Relaxed surfaces of Ni4SiB (Pnma)

Miller indices refer to the conventional cell with roughly a = 6.0 Å, b = 2.8 Å, c = 13.9 Å. A slab's termination, or an adsorbate's site, needn't be the most stable one. Unless it was free, the lattice is the bulk crystal's, which may come from another functional.

A (114) slab (24 B, 96 Ni and 24 Si atoms), relaxed in r2SCAN:
144
Lattice="6.6028 0 0 -1.8952 17.2238 0 0 0 25.3518" pbc="T T F"
Si 2.478 1.526 7.099
Si -0.229 3.855 7.148
B 1.181 7.845 7.122
Ni 4.164 3.141 7.301
Ni 2.008 9.601 7.25
B -0.698 14.753 7.326
Ni -0.778 7.771 7.433
Ni 0.532 16.378 7.381
Ni 4.965 5.534 7.493
Ni 0.947 5.908 7.495
Ni 3.973 14.028 7.537
Ni 0.206 1.617 7.551
Ni 3.818 11.567 7.602
Ni 4.622 16.323 7.636
Ni 4.481 0.599 7.666
Si 4.192 9.362 7.744
Ni -0.582 12.795 7.709
Ni 3.028 7.328 7.754
Si 1.518 11.828 7.848
Ni -0.301 10.296 7.886
B 2.644 15.871 7.927
B 3.048 5.277 7.986
Ni 1.817 3.622 8.108
Ni 1.442 14.228 8.108
B -0.267 6.597 8.95
Si 1.315 0.219 9.067
Si 5.276 2.381 9.106
Ni 1.004 8.233 9.08
B 4.781 13.241 9.186
Ni -0.599 14.963 9.332
Ni 3.016 1.807 9.369
Ni 3.854 4.108 9.479
Ni -0.223 4.58 9.476
Ni 2.629 10.229 9.512
Ni 2.846 12.672 9.527
Ni 4.455 6.359 9.612
Ni 3.437 14.972 9.628
Ni 1.461 16.47 9.632
Ni 1.933 5.842 9.726
Ni 4.9 11.273 9.743
Ni 5.705 0.192 9.766
Ni 5.25 8.684 9.765
Si 3.036 8.038 10.068
Si 0.336 10.305 10.057
Ni 0.351 12.752 10.102
B 1.518 14.483 10.126
Ni 0.663 2.26 10.153
B 1.977 3.818 10.173
Ni -0.119 6.747 10.987
B 5.197 5.126 11.068
B 3.608 11.733 11.207
Ni 4.816 13.432 11.231
Si 4.822 15.861 11.196
Si 4.019 0.862 11.254
Ni 1.714 0.293 11.358
Ni 5.193 3.05 11.488
Ni 1.409 8.777 11.543
Ni 2.638 2.569 11.63
Ni 1.712 11.196 11.596
Ni 3.277 4.832 11.657
Ni 3.745 9.729 11.685
Ni 2.298 13.468 11.69
Ni 0.257 14.945 11.676
Ni 0.723 4.377 11.766
Ni 2.589 15.892 11.797
Ni 4.156 7.129 11.911
Si 1.877 6.541 12.082
Si -0.842 8.794 12.081
Ni -0.82 11.254 12.1
B 0.704 2.329 12.218
B 0.376 12.967 12.154
Ni 6.03 0.738 12.272
B 4.003 3.603 13.134
Ni 5.281 5.194 13.08
B 2.436 10.189 13.198
Ni 3.632 11.901 13.252
Si 3.654 14.362 13.27
Si 0.935 16.615 13.27
Ni -1.343 16.026 13.441
Ni 3.984 1.555 13.586
Ni 0.223 7.264 13.555
Ni 1.431 1.1 13.695
Ni 2.069 3.363 13.722
Ni 2.556 8.211 13.675
Ni 0.515 9.688 13.662
Ni -0.933 13.427 13.666
Ni 1.101 11.959 13.756
Ni 1.403 14.379 13.808
Ni 6.117 2.882 13.863
Ni 2.994 5.639 13.994
Si 0.689 5.07 14.098
Ni 4.599 9.724 14.12
B -0.795 11.423 14.145
Si 4.593 7.294 14.156
B 6.114 0.806 14.284
Ni 2.931 16.409 14.365
B 2.73 2.114 15.179
Ni 4.045 3.672 15.198
B 1.295 8.673 15.226
Ni 2.462 10.404 15.25
Si 2.476 12.851 15.295
Si -0.223 15.118 15.284
Ni 2.774 0.09 15.625
Ni 5.606 5.74 15.586
Ni 4.515 11.882 15.609
Ni 4.165 14.472 15.587
Ni 1.351 6.686 15.72
Ni -0.624 8.184 15.724
Ni -1.643 16.797 15.74
Ni -0.033 10.484 15.825
Ni 0.184 12.927 15.839
Ni 4.93 1.352 15.876
Ni 0.853 1.824 15.872
Ni 1.691 4.125 15.983
Ni 3.411 8.193 16.019
Si 6.035 3.551 16.246
B 4.634 9.915 16.165
Si 3.393 5.713 16.285
Ni 1.808 14.923 16.271
B 3.079 16.559 16.402
Ni 2.891 2.31 17.244
Ni 1.371 8.928 17.243
B 1.66 0.655 17.366
B 0.168 7.285 17.424
Si 1.294 11.327 17.504
Ni 3.113 12.86 17.466
Ni 3.394 10.361 17.642
Si -1.38 13.793 17.608
Ni -0.215 15.828 17.598
Ni 0.227 5.333 17.686
Ni 4.793 6.833 17.716
Ni -1.006 11.589 17.75
Ni 4.501 4.315 17.801
Ni 5.442 9.128 17.815
Ni 3.761 0.024 17.857
Ni 6.346 0.398 17.859
Ni 3.591 15.385 17.919
Ni 2.28 6.778 17.97
B 3.51 8.403 18.026
Ni 0.543 2.791 18.051
Ni 0.805 13.555 18.102
Si 4.937 2.077 18.204
B 1.631 15.311 18.23
Si 2.23 4.406 18.253

A (210) slab (24 B, 96 Ni and 24 Si atoms), relaxed in r2SCAN:
144
Lattice="8.1798 0 0 0 13.9459 0 0 0 25.2449" pbc="T T F"
Ni 0.335 7.825 7.021
Ni 4.425 13.094 7.021
Si 2.21 2.71 7.051
Si 6.3 4.263 7.051
B 6.556 7.871 7.232
B 2.466 13.048 7.232
Ni 4.52 2.873 7.25
Ni 0.43 4.1 7.25
Ni 4.886 8.971 7.538
Ni 0.797 11.948 7.538
Ni 6.869 2.049 7.587
Ni 2.779 4.924 7.587
Ni 2.708 7.538 7.642
Ni 6.798 13.381 7.642
Ni 0.863 0.536 7.656
Ni 4.953 6.437 7.656
B 5.311 0.832 7.804
B 1.221 6.141 7.804
Si 1.471 9.612 7.759
Ni 7.302 9.802 7.849
Ni 3.212 11.116 7.849
Si 5.561 11.306 7.759
Ni 3.269 0.933 8.028
Ni 7.359 6.04 8.028
Si 0.437 2.568 8.924
Si 4.527 4.405 8.924
B 4.393 7.775 9.052
B 0.303 13.144 9.052
Ni 6.421 7.914 9.167
Ni 2.331 13.005 9.167
Ni 2.74 2.985 9.365
Ni 6.83 3.988 9.365
Ni 5.05 2.034 9.477
Ni 0.96 4.939 9.477
Ni 0.8 7.572 9.478
Ni 2.91 9.086 9.534
Ni 7 11.833 9.534
Ni 4.89 13.347 9.478
Ni 7.142 0.635 9.715
Ni 3.052 6.338 9.715
Ni 5.249 9.998 9.779
Ni 1.159 10.921 9.779
B 3.523 0.855 10.097
Ni 1.488 0.996 10.128
Ni 5.578 5.977 10.128
B 7.613 6.118 10.097
Si 7.57 9.538 10.117
Si 3.48 11.381 10.117
Si 6.555 2.558 11.122
Si 2.465 4.415 11.122
B 2.535 7.783 11.093
Ni 4.578 7.919 11.06
Ni 0.488 13 11.06
B 6.625 13.136 11.093
Ni 0.65 2.993 11.253
Ni 4.74 3.98 11.253
Ni 7.12 7.552 11.533
Ni 3.03 13.366 11.533
Ni 5.198 0.658 11.64
Ni 1.109 6.314 11.64
Ni 1.028 9.06 11.603
Ni 5.118 11.859 11.603
Ni 3.027 2.101 11.69
Ni 7.117 4.872 11.69
Ni 3.373 9.89 11.862
Ni 7.463 11.028 11.862
B 1.577 0.741 12.145
Ni 7.745 0.94 12.137
Ni 3.655 6.033 12.137
B 5.667 6.232 12.145
Si 5.692 9.562 12.082
Si 1.602 11.356 12.082
B 0.613 7.713 13.1
Ni 2.625 7.913 13.108
Ni 6.715 13.006 13.108
B 4.702 13.205 13.1
Si 4.677 2.589 13.163
Si 0.588 4.384 13.163
Ni 6.996 2.917 13.383
Ni 2.907 4.056 13.383
Ni 1.162 2.087 13.641
Ni 5.252 4.886 13.641
Ni 5.171 7.631 13.604
Ni 7.343 9.074 13.555
Ni 3.253 11.845 13.555
Ni 1.081 13.287 13.604
Ni 3.25 0.579 13.712
Ni 7.34 6.393 13.712
Ni 1.54 9.966 13.992
Ni 5.63 10.953 13.992
Si 3.815 9.531 14.123
Si 7.905 11.388 14.123
B 7.835 0.81 14.152
Ni 5.792 0.946 14.185
Ni 1.702 6.027 14.185
B 3.745 6.163 14.152
Si 2.8 2.565 15.128
Si 6.89 4.408 15.128
B 6.847 7.828 15.148
Ni 0.701 7.969 15.117
Ni 4.791 12.95 15.117
B 2.757 13.091 15.148
Ni 5.121 3.025 15.465
Ni 1.031 3.948 15.465
Ni 3.228 7.608 15.53
Ni 7.317 13.311 15.53
Ni 7.46 2.113 15.711
Ni 3.37 4.86 15.711
Ni 1.39 0.599 15.767
Ni 5.48 6.374 15.767
Ni 5.319 9.007 15.768
Ni 1.23 11.912 15.768
Ni 7.63 9.958 15.88
Ni 3.54 10.961 15.88
Ni 3.949 0.941 16.078
Ni 8.039 6.032 16.078
B 5.977 0.802 16.193
B 1.887 6.171 16.193
Si 1.753 9.541 16.321
Si 5.843 11.378 16.321
Ni 7.101 7.906 17.217
Ni 3.011 13.013 17.217
Ni 3.068 2.829 17.395
Ni 7.158 4.144 17.395
B 5.059 7.805 17.44
B 0.969 13.114 17.44
Si 0.719 2.639 17.486
Si 4.809 4.334 17.486
Ni 7.662 0.565 17.603
Ni 3.572 6.408 17.603
Ni 1.327 7.509 17.589
Ni 5.417 13.409 17.589
Ni 5.483 1.998 17.707
Ni 1.393 4.975 17.707
Ni 3.501 9.022 17.657
Ni 7.591 11.897 17.657
B 3.814 0.898 18.013
B 7.904 6.075 18.013
Ni 5.85 9.846 17.995
Ni 1.76 11.073 17.995
Ni 1.855 0.852 18.224
Ni 5.945 6.121 18.224
Si 8.16 9.683 18.194
Si 4.07 11.236 18.194

A (001) slab (4 B, 16 Ni and 4 Si atoms), relaxed in r2SCAN:
24
Lattice="2.7876 0 0 0 5.9855 0 0 0 26.8598" pbc="T T F"
Ni 2.091 3.224 7.072
Si 0.697 1.441 7.34
Ni 0.697 5.235 7.915
Ni 0.697 3.031 9.002
B 2.091 4.488 9.161
Ni 2.091 0.861 9.334
Ni 0.697 5.151 10.577
B 0.697 1.518 10.733
Ni 2.091 2.99 10.886
Ni 2.091 0.763 12.023
Si 2.091 4.531 12.516
Ni 0.697 2.679 12.892
Ni 0.697 5.672 13.968
Si 2.091 1.538 14.344
Ni 2.091 3.756 14.837
Ni 2.091 5.982 15.974
B 0.697 4.511 16.127
Ni 0.697 2.159 16.282
Ni 2.091 3.854 17.526
B 2.091 1.495 17.699
Ni 0.697 0.038 17.858
Ni 0.697 2.242 18.945
Si 0.697 4.434 19.52
Ni 2.091 0.232 19.788

A (100) slab (8 B, 32 Ni and 8 Si atoms), relaxed in r2SCAN with the first 19 atoms held:
48
Lattice="2.7876 0 0 0 13.9459 0 0 0 25.5197" pbc="T T F"
Ni 2.091 10.992 10.626
Ni 2.091 4.892 11.058
Ni 2.091 7.583 11.155
Si 2.091 2.564 11.835
B 0.697 6.187 11.808
Si 0.697 9.536 11.767
B 2.091 13.16 11.794
Ni 0.697 0.61 12.447
Ni 0.697 11.865 12.544
Ni 0.697 4.02 12.976
Ni 2.091 6.028 13.279
Ni 0.697 7.918 13.316
Ni 2.091 9.926 13.619
Ni 2.091 2.081 14.05
Ni 2.091 13.336 14.147
B 0.697 0.786 14.801
Si 2.091 4.409 14.827
B 2.091 7.759 14.786
Si 0.697 11.382 14.76
Ni 0.697 3.957 7.2
Ni 2.091 6.024 7.318
Ni 0.697 7.963 7.366
Ni 2.091 9.928 7.784
Ni 2.091 2.029 8.061
Ni 2.091 13.382 8.282
Si 0.697 11.452 8.648
B 0.697 0.835 8.849
B 2.091 7.776 8.752
Si 2.091 4.426 8.854
Ni 0.697 6.368 9.45
Ni 0.697 9.036 9.585
Ni 0.697 2.936 9.969
Ni 2.091 0.938 10.323
Ni 0.697 12.984 10.344
Ni 0.697 6.364 15.439
Ni 0.697 9.038 15.557
Ni 0.697 3.006 16.028
Ni 2.091 0.981 16.237
Ni 0.697 13.02 16.269
Ni 2.091 10.98 16.602
Ni 2.091 4.88 17.166
Ni 2.091 7.591 17.238
B 0.697 6.212 17.447
Si 0.697 9.538 17.828
B 2.091 13.139 17.773
Si 2.091 2.556 17.93
Ni 0.697 0.603 18.295
Ni 0.697 11.872 18.428
